Relaxed structures from a DFT study of NH3 adsorbed on bare Ge(111), with adatoms and rest atoms (2×2)

They can include metastable forms and reference structures, such as a clean host or a free molecule. Learned potentials proposed many of the starting structures, and made any amorphous part.

A slab (Ge75H15N), relaxed in r2SCAN+rVV10 with the first 36 atoms held:
91
Lattice="13.8561 0 0 -6.928 11.9997 0 0 0 27" pbc="T T F"
H 0.021 0.011 5.003
H 6.934 0.01 5
H 3.463 1.998 5.003
H 10.391 2.024 5.003
H 0.006 4.01 5
H 6.949 4.011 5.003
H 3.463 6.024 5.003
H 10.391 5.998 5.003
H 0.021 8.011 5.003
H 6.934 8.01 5
H -3.465 10.024 5.003
H 3.463 9.998 5.003
Ge 0 0 6.544
Ge 6.928 0 6.544
Ge 3.464 2 6.544
Ge 10.392 2 6.544
Ge 0 4 6.544
Ge 6.928 4 6.544
Ge -3.464 6 6.544
Ge 3.464 6 6.544
Ge 0 8 6.544
Ge 6.928 8 6.544
Ge -3.464 10 6.544
Ge 3.464 10 6.544
Ge 4.619 0 7.36
Ge 11.547 0 7.36
Ge 1.155 2 7.36
Ge 8.083 2 7.36
Ge -2.309 4 7.36
Ge 4.619 4 7.36
Ge 1.155 6 7.36
Ge 8.083 6 7.36
Ge -2.309 8 7.36
Ge 4.619 8 7.36
Ge -5.773 10 7.36
Ge 1.155 10 7.36
Ge 4.644 0.017 9.808
Ge 8.013 1.935 9.813
Ge 1.157 2.007 9.792
Ge -2.24 4.016 9.777
Ge 4.654 4.007 9.819
Ge 1.115 5.952 9.778
Ge 8.04 6.066 9.788
Ge -2.296 7.988 9.848
Ge 4.718 8.034 9.813
Ge 8.065 9.991 9.808
Ge 1.126 10.075 9.789
Ge 4.605 11.979 9.818
Ge 9.231 3.996 10.232
Ge 2.321 8.007 10.234
Ge -4.605 11.985 10.532
Ge 12.678 1.985 10.58
Ge 2.343 4.016 10.581
Ge 9.247 0.01 10.738
Ge 5.767 6.003 10.736
Ge -4.612 8.002 10.672
Ge -1.154 10 10.678
Ge 5.731 2.012 10.785
Ge -1.144 5.99 10.767
Ge 5.791 10.048 10.785
Ge 9.212 3.996 12.623
Ge 2.349 8.038 12.624
Ge 2.276 0.073 12.938
Ge -1.153 2.015 13.011
Ge 2.31 4.017 13.012
Ge 9.092 7.929 13.152
Ge -1.008 10.101 13.161
Ge 9.047 0.002 13.254
Ge 5.746 1.909 13.325
Ge -1.053 5.847 13.318
Ge 5.884 6.169 13.253
Ge 5.881 9.989 13.325
Ge -3.45 9.985 13.563
Ge 10.325 2.088 13.732
Ge 3.435 6.112 13.731
Ge 7.029 4.006 13.788
Ge 10.345 5.867 13.813
Ge 0.154 7.982 13.811
Ge 3.421 9.93 13.793
Ge 0.077 0.167 14.06
Ge 3.294 2.024 14.06
Ge 0.137 3.776 14.083
Ge 6.969 8.051 14.464
Ge -0.052 11.998 14.471
Ge 9.244 3.975 15.218
Ge 2.339 7.988 15.22
N -3.597 10.183 15.652
Ge 1.174 1.974 15.831
H -4.568 10.058 15.933
H -3.294 11.114 15.931
H -3.027 9.497 16.14

A slab (Ge75H15N), relaxed in r2SCAN+rVV10 with the first 36 atoms held:
91
Lattice="13.8561 0 0 -6.928 11.9997 0 0 0 27" pbc="T T F"
H 0.021 0.011 5.003
H 6.934 0.01 5
H 3.463 1.998 5.003
H 10.391 2.024 5.003
H 0.006 4.01 5
H 6.949 4.011 5.003
H 3.463 6.024 5.003
H 10.391 5.998 5.003
H 0.021 8.011 5.003
H 6.934 8.01 5
H -3.465 10.024 5.003
H 3.463 9.998 5.003
Ge 0 0 6.544
Ge 6.928 0 6.544
Ge 3.464 2 6.544
Ge 10.392 2 6.544
Ge 0 4 6.544
Ge 6.928 4 6.544
Ge -3.464 6 6.544
Ge 3.464 6 6.544
Ge 0 8 6.544
Ge 6.928 8 6.544
Ge -3.464 10 6.544
Ge 3.464 10 6.544
Ge 4.619 0 7.36
Ge 11.547 0 7.36
Ge 1.155 2 7.36
Ge 8.083 2 7.36
Ge -2.309 4 7.36
Ge 4.619 4 7.36
Ge 1.155 6 7.36
Ge 8.083 6 7.36
Ge -2.309 8 7.36
Ge 4.619 8 7.36
Ge -5.773 10 7.36
Ge 1.155 10 7.36
Ge 11.55 0.006 9.841
Ge 8.046 1.935 9.797
Ge 1.118 2.074 9.794
Ge -2.227 4.005 9.794
Ge 4.623 4.005 9.838
Ge 1.126 5.95 9.79
Ge 8.039 6.072 9.799
Ge -2.306 8.006 9.838
Ge 4.695 8.003 9.788
Ge 8.046 9.935 9.797
Ge 1.119 10.068 9.788
Ge -2.225 11.998 9.799
Ge 2.312 0.003 10.237
Ge 9.239 4.003 10.236
Ge 2.318 8.015 10.257
Ge 5.766 2.017 10.729
Ge 12.697 1.992 10.733
Ge 2.326 4.006 10.717
Ge -1.157 6.017 10.717
Ge 5.76 5.991 10.739
Ge -4.6 8.001 10.729
Ge -1.155 9.984 10.739
Ge 5.763 10.014 10.728
Ge 2.327 11.997 10.728
Ge 2.33 0.016 12.623
Ge 9.242 4.025 12.623
Ge 2.316 8.01 12.616
Ge 9.081 0.017 13.236
Ge 5.868 1.864 13.231
Ge -1.071 2.144 13.24
Ge 2.156 4.013 13.211
Ge -1.066 5.873 13.211
Ge 5.832 6.15 13.245
Ge 9.073 8.013 13.232
Ge 5.868 9.872 13.236
Ge -1.053 10.124 13.246
Ge 3.414 9.912 13.732
Ge 0.118 0.007 13.775
Ge 3.423 1.927 13.77
Ge 10.34 2.105 13.775
Ge 7.03 4.012 13.767
Ge 10.35 5.928 13.77
Ge 3.38 6.107 13.8
Ge 0.136 7.98 13.8
Ge -3.504 10.094 13.768
Ge 0.009 4.014 14.447
Ge 6.933 0.001 14.481
Ge 6.927 8.004 14.481
Ge 2.32 0.007 15.202
Ge 9.239 4.012 15.201
Ge 2.236 7.87 15.311
H 1.039 5.794 16.701
N 1.506 6.584 17.147
H 2.261 6.224 17.72
H 0.836 7.054 17.745

A slab (Ge75H15N), relaxed in r2SCAN+rVV10 with the first 36 atoms held:
91
Lattice="13.8561 0 0 -6.928 11.9997 0 0 0 27" pbc="T T F"
H 0.021 0.011 5.003
H 6.934 0.01 5
H 3.463 1.998 5.003
H 10.391 2.024 5.003
H 0.006 4.01 5
H 6.949 4.011 5.003
H 3.463 6.024 5.003
H 10.391 5.998 5.003
H 0.021 8.011 5.003
H 6.934 8.01 5
H -3.465 10.024 5.003
H 3.463 9.998 5.003
Ge 0 0 6.544
Ge 6.928 0 6.544
Ge 3.464 2 6.544
Ge 10.392 2 6.544
Ge 0 4 6.544
Ge 6.928 4 6.544
Ge -3.464 6 6.544
Ge 3.464 6 6.544
Ge 0 8 6.544
Ge 6.928 8 6.544
Ge -3.464 10 6.544
Ge 3.464 10 6.544
Ge 4.619 0 7.36
Ge 11.547 0 7.36
Ge 1.155 2 7.36
Ge 8.083 2 7.36
Ge -2.309 4 7.36
Ge 4.619 4 7.36
Ge 1.155 6 7.36
Ge 8.083 6 7.36
Ge -2.309 8 7.36
Ge 4.619 8 7.36
Ge -5.773 10 7.36
Ge 1.155 10 7.36
Ge 8.054 1.919 9.804
Ge 1.134 2.07 9.797
Ge -2.239 4.016 9.797
Ge 4.651 4.012 9.827
Ge 1.147 5.987 9.78
Ge 8.03 6.074 9.802
Ge -2.315 8.033 9.827
Ge 4.666 8.005 9.79
Ge 8.027 9.934 9.804
Ge 1.136 10.043 9.79
Ge -2.218 11.991 9.802
Ge 4.604 11.973 9.833
Ge 9.227 4.003 10.237
Ge -4.611 11.992 10.236
Ge 2.318 8.015 10.37
Ge 5.767 2.015 10.727
Ge 12.685 1.972 10.661
Ge 2.349 4.025 10.666
Ge -1.152 6.047 10.665
Ge -4.602 8.002 10.726
Ge 5.755 6.005 10.75
Ge -1.14 9.986 10.75
Ge 5.753 10.001 10.756
Ge 2.321 11.983 10.756
Ge 9.213 3.993 12.631
Ge -4.611 11.975 12.631
Ge 2.308 7.996 12.718
Ge 5.877 1.843 13.234
Ge 12.675 1.954 13.158
Ge 2.409 4.072 13.156
Ge -1.142 6.122 13.155
Ge 9.05 8.011 13.234
Ge 5.788 6.152 13.259
Ge 5.76 9.825 13.268
Ge -1.03 10.088 13.259
Ge 2.166 11.9 13.268
Ge 0.016 4.028 13.608
Ge 3.43 1.875 13.787
Ge 10.26 2.059 13.801
Ge 7 4.015 13.756
Ge 10.302 5.908 13.785
Ge -3.486 10.07 13.756
Ge -6.81 11.915 13.8
Ge 3.393 6.21 14.025
Ge 0.218 8.043 14.025
Ge 3.357 9.814 14.015
Ge 6.913 7.992 14.482
Ge 0.001 11.982 14.48
Ge 9.204 4.002 15.228
Ge -4.6 11.971 15.228
N 0.064 4.119 15.695
Ge 2.323 8.021 15.756
H 0.547 4.976 15.967
H 0.566 3.325 16.084
H -0.877 4.139 16.081

A slab (Ge75H12), relaxed in r2SCAN+rVV10 with the first 36 atoms held:
87
Lattice="13.8561 0 0 -6.928 11.9997 0 0 0 27" pbc="T T F"
H 0.021 0.011 5.003
H 6.934 0.01 5
H 3.463 1.998 5.003
H 10.391 2.024 5.003
H 0.006 4.01 5
H 6.949 4.011 5.003
H 3.463 6.024 5.003
H 10.391 5.998 5.003
H 0.021 8.011 5.003
H 6.934 8.01 5
H -3.465 10.024 5.003
H 3.463 9.998 5.003
Ge 0 0 6.544
Ge 6.928 0 6.544
Ge 3.464 2 6.544
Ge 10.392 2 6.544
Ge 0 4 6.544
Ge 6.928 4 6.544
Ge -3.464 6 6.544
Ge 3.464 6 6.544
Ge 0 8 6.544
Ge 6.928 8 6.544
Ge -3.464 10 6.544
Ge 3.464 10 6.544
Ge 4.619 0 7.36
Ge 11.547 0 7.36
Ge 1.155 2 7.36
Ge 8.083 2 7.36
Ge -2.309 4 7.36
Ge 4.619 4 7.36
Ge 1.155 6 7.36
Ge 8.083 6 7.36
Ge -2.309 8 7.36
Ge 4.619 8 7.36
Ge -5.773 10 7.36
Ge 1.155 10 7.36
Ge 4.652 0.02 9.814
Ge 8.016 1.936 9.81
Ge 1.155 2.012 9.801
Ge -2.24 4.024 9.773
Ge 4.654 4.005 9.815
Ge 1.11 5.957 9.773
Ge 8.036 6.061 9.788
Ge -2.297 7.991 9.849
Ge 4.717 8.034 9.81
Ge 8.061 9.987 9.814
Ge 1.134 10.077 9.79
Ge 4.608 11.979 9.815
Ge 9.232 3.995 10.229
Ge 2.323 8.006 10.231
Ge -4.598 11.975 10.537
Ge 12.674 1.991 10.57
Ge 2.341 4.024 10.571
Ge 9.253 0.013 10.733
Ge 5.763 6 10.731
Ge -4.611 8.007 10.68
Ge -1.159 10.002 10.684
Ge 5.736 2.016 10.788
Ge -1.145 5.993 10.769
Ge 5.787 10.046 10.789
Ge 9.212 4.008 12.615
Ge 2.347 8.047 12.616
Ge 2.298 0.048 12.988
Ge -1.158 2.028 12.999
Ge 2.307 4.033 12.999
Ge 9.048 0.011 13.241
Ge 5.881 6.177 13.238
Ge 9.089 7.927 13.19
Ge -0.996 10.101 13.197
Ge 5.761 1.913 13.328
Ge -1.053 5.85 13.314
Ge 5.876 9.98 13.329
Ge -3.429 9.96 13.393
Ge 10.322 2.095 13.716
Ge 3.437 6.122 13.714
Ge 7.03 4.018 13.777
Ge 10.35 5.864 13.814
Ge 0.161 7.977 13.81
Ge 3.415 9.937 13.784
Ge 0.059 0.165 14.033
Ge 3.309 2.046 14.032
Ge 0.136 3.785 14.075
Ge 6.895 0.011 14.487
Ge 6.952 8.043 14.484
Ge 9.245 3.976 15.212
Ge 2.343 7.989 15.214
Ge 1.194 1.95 15.774
